Relaxed structures from a DFT study of gaseous MoCl5(NMe3); name: pentachloro(trimethylamine)molybdenum

They can include metastable forms and fragments. An ion may have rearranged or come apart. Learned potentials proposed many of the starting structures.

The neutral form of MoCl5(NMe3) (3 C, 5 Cl, 9 H, 1 Mo and 1 N atoms, doublet), relaxed in ωB97X-D3(BJ):
19
pbc="F F F"
Mo -1.716 0.822 -0.524
Cl -1.967 1.211 1.688
Cl -0.802 2.943 -0.683
Cl -2.574 -1.3 -0.287
Cl -3.714 1.593 -1.167
Cl -0.95 0.411 -2.611
C 0.749 -1.333 -0.756
N 0.382 -0.191 0.119
C 1.464 0.816 0.038
C 0.35 -0.727 1.503
H 1.658 -1.815 -0.357
H -0.071 -2.06 -0.78
H 0.952 -0.982 -1.771
H 1.52 1.214 -0.983
H 1.251 1.643 0.725
H 2.427 0.35 0.306
H 1.288 -1.271 1.704
H 0.254 0.091 2.222
H -0.5 -1.411 1.614

The cation of MoCl5(NMe3) (3 C, 5 Cl, 9 H, 1 Mo and 1 N atoms, charge +1, triplet), relaxed in ωB97X-D3(BJ):
19
pbc="F F F"
Mo -2.345 1.42 -0.797
Cl -1.223 0.737 -2.638
Cl -2.43 -0.811 -0.306
Cl -1.149 3.314 -1.019
Cl -4.363 1.964 -1.271
Cl -1.929 1.654 1.415
C 0.965 -1.664 -0.654
N 1.016 -0.634 0.357
C 1.492 0.685 0.006
C 0.637 -0.932 1.718
H 0.6 -2.603 -0.225
H 0.297 -1.328 -1.465
H 1.978 -1.794 -1.075
H 1.44 0.832 -1.079
H 0.899 1.444 0.538
H 2.543 0.772 0.343
H 1.132 -1.863 2.036
H 0.898 -0.098 2.379
H -0.456 -1.096 1.737

The anion of MoCl5(NMe3) (3 C, 5 Cl, 9 H, 1 Mo and 1 N atoms, charge -1, triplet), relaxed in ωB97X-D3(BJ):
19
pbc="F F F"
Mo -1.672 0.799 -0.504
Cl -2.223 1.144 1.762
Cl -0.73 2.963 -0.474
Cl -2.529 -1.388 -0.376
Cl -3.735 1.622 -1.215
Cl -0.932 0.559 -2.722
C 0.73 -1.366 -0.728
N 0.413 -0.199 0.123
C 1.51 0.775 -0.017
C 0.364 -0.665 1.522
H 1.688 -1.812 -0.399
H -0.074 -2.106 -0.646
H 0.806 -1.047 -1.773
H 1.534 1.148 -1.049
H 1.336 1.627 0.65
H 2.476 0.293 0.231
H 1.31 -1.179 1.779
H 0.21 0.188 2.191
H -0.48 -1.356 1.644

The neutral form of MoCl4(NMe3) (3 C, 4 Cl, 9 H, 1 Mo and 1 N atoms, triplet), relaxed in ωB97X-D3(BJ):
18
pbc="F F F"
Mo -0.039 -1.432 -1.396
Cl 2.196 -1.18 -1.496
Cl -0.937 -2.745 0.197
Cl -0.083 -3.071 -2.99
Cl -1.369 -0.043 -2.565
C 0.843 -0.174 1.385
N 0.006 0.243 0.237
C 0.568 1.495 -0.32
C -1.36 0.525 0.733
H 0.859 0.625 2.147
H 1.866 -0.368 1.043
H 0.431 -1.088 1.828
H 1.588 1.314 -0.677
H -0.052 1.836 -1.157
H 0.588 2.276 0.46
H -1.324 1.316 1.501
H -1.992 0.857 -0.099
H -1.788 -0.385 1.17

The cation of MoCl4(NMe3) (3 C, 4 Cl, 9 H, 1 Mo and 1 N atoms, charge +1, doublet), relaxed in ωB97X-D3(BJ):
18
pbc="F F F"
Mo -0.024 -1.457 -1.375
Cl 2.125 -1.107 -1.543
Cl -0.995 -2.668 0.16
Cl -0.053 -3.049 -2.913
Cl -1.303 -0.114 -2.547
C 0.854 -0.187 1.38
N 0.01 0.215 0.22
C 0.562 1.488 -0.33
C -1.361 0.513 0.727
H 0.857 0.62 2.129
H 1.884 -0.368 1.051
H 0.451 -1.097 1.841
H 1.597 1.342 -0.658
H -0.048 1.828 -1.175
H 0.544 2.258 0.456
H -1.305 1.333 1.459
H -2.01 0.82 -0.102
H -1.783 -0.371 1.218

The anion of MoCl4(NMe3) (3 C, 4 Cl, 9 H, 1 Mo and 1 N atoms, charge -1, quartet), relaxed in ωB97X-D3(BJ):
18
pbc="F F F"
Mo -1.519 0.762 0.897
Cl -3.294 -0.387 -0.248
Cl -1.516 -0.983 2.563
Cl -0.116 2.147 2.285
Cl -1.933 2.669 -0.509
C 1.284 -0.492 0.835
N 0.217 -0.108 -0.119
C 0.764 0.886 -1.067
C -0.214 -1.316 -0.857
H 1.604 0.396 1.391
H 0.882 -1.221 1.547
H 2.132 -0.925 0.273
H 1.651 0.464 -1.575
H -0.005 1.152 -1.801
H 1.039 1.793 -0.513
H -0.662 -2.024 -0.149
H -0.975 -1.04 -1.596
H 0.659 -1.775 -1.357
